Relaxed structures from a DFT study of the reaction H2* + Cl* → HCl* + H* on Al/Ni-terminated NiAl(110) precovered with 8.5 Cl per nm²

They can include metastable forms and reference structures, such as a clean host or a free molecule. Learned potentials proposed many of the starting structures, and made any amorphous part.

A slab (Al32Cl8Ni32), relaxed in rev-vdW-DF2 with the first 32 atoms held:
72
Lattice="9.9787 0 0 -3.3262 9.408 0 0 0 25" pbc="T T F"
Ni 0 0 6
Al 2.495 0 6
Ni 4.989 0 6
Al 7.484 0 6
Al -0.832 2.352 6
Ni 1.663 2.352 6
Al 4.158 2.352 6
Ni 6.652 2.352 6
Ni -1.663 4.704 6
Al 0.832 4.704 6
Ni 3.326 4.704 6
Al 5.821 4.704 6
Al -2.495 7.056 6
Ni 0 7.056 6
Al 2.495 7.056 6
Ni 4.989 7.056 6
Al 0.832 1.176 8.037
Ni 3.326 1.176 8.037
Al 5.821 1.176 8.037
Ni 8.316 1.176 8.037
Ni 0 3.528 8.037
Al 2.495 3.528 8.037
Ni 4.989 3.528 8.037
Al 7.484 3.528 8.037
Al -0.832 5.88 8.037
Ni 1.663 5.88 8.037
Al 4.158 5.88 8.037
Ni 6.653 5.88 8.037
Ni -1.663 8.232 8.037
Al 0.832 8.232 8.037
Ni 3.326 8.232 8.037
Al 5.821 8.232 8.037
Al 2.504 0.001 10.014
Al 7.492 0.015 10.003
Al -0.813 2.343 10.033
Al 4.174 2.343 10.041
Al 0.827 4.684 10.002
Al 5.821 4.706 10.02
Al -2.492 7.046 9.976
Al 2.497 7.06 9.997
Ni 1.697 2.366 10.142
Ni 3.308 4.701 10.143
Ni -0.014 7.034 10.102
Ni 4.985 7.043 10.108
Ni -3.321 9.4 10.093
Ni 1.676 9.406 10.121
Ni 6.68 2.387 10.166
Ni 8.311 4.678 10.17
Ni 8.264 1.202 11.93
Ni 5.067 3.518 11.923
Ni -0.047 3.57 11.931
Ni 1.714 5.849 11.854
Ni 6.628 5.929 11.89
Ni -1.668 8.224 11.876
Ni 3.293 8.278 11.883
Ni 3.271 1.156 11.953
Al 0.852 1.163 12.148
Al 5.785 8.258 12.113
Al 5.825 1.175 12.185
Al -0.806 5.879 12.171
Al 4.166 5.869 12.216
Al 0.813 8.234 12.153
Al 2.524 3.522 12.257
Al 7.486 3.53 12.4
Cl -2.342 6.88 13.806
Cl 9.354 0.495 13.91
Cl 0.863 6.604 13.93
Cl 4.425 0.739 14.028
Cl 1.005 3.234 13.989
Cl 4.191 4.127 13.982
Cl 4.03 7.452 13.956
Cl 7.525 3.5 14.584
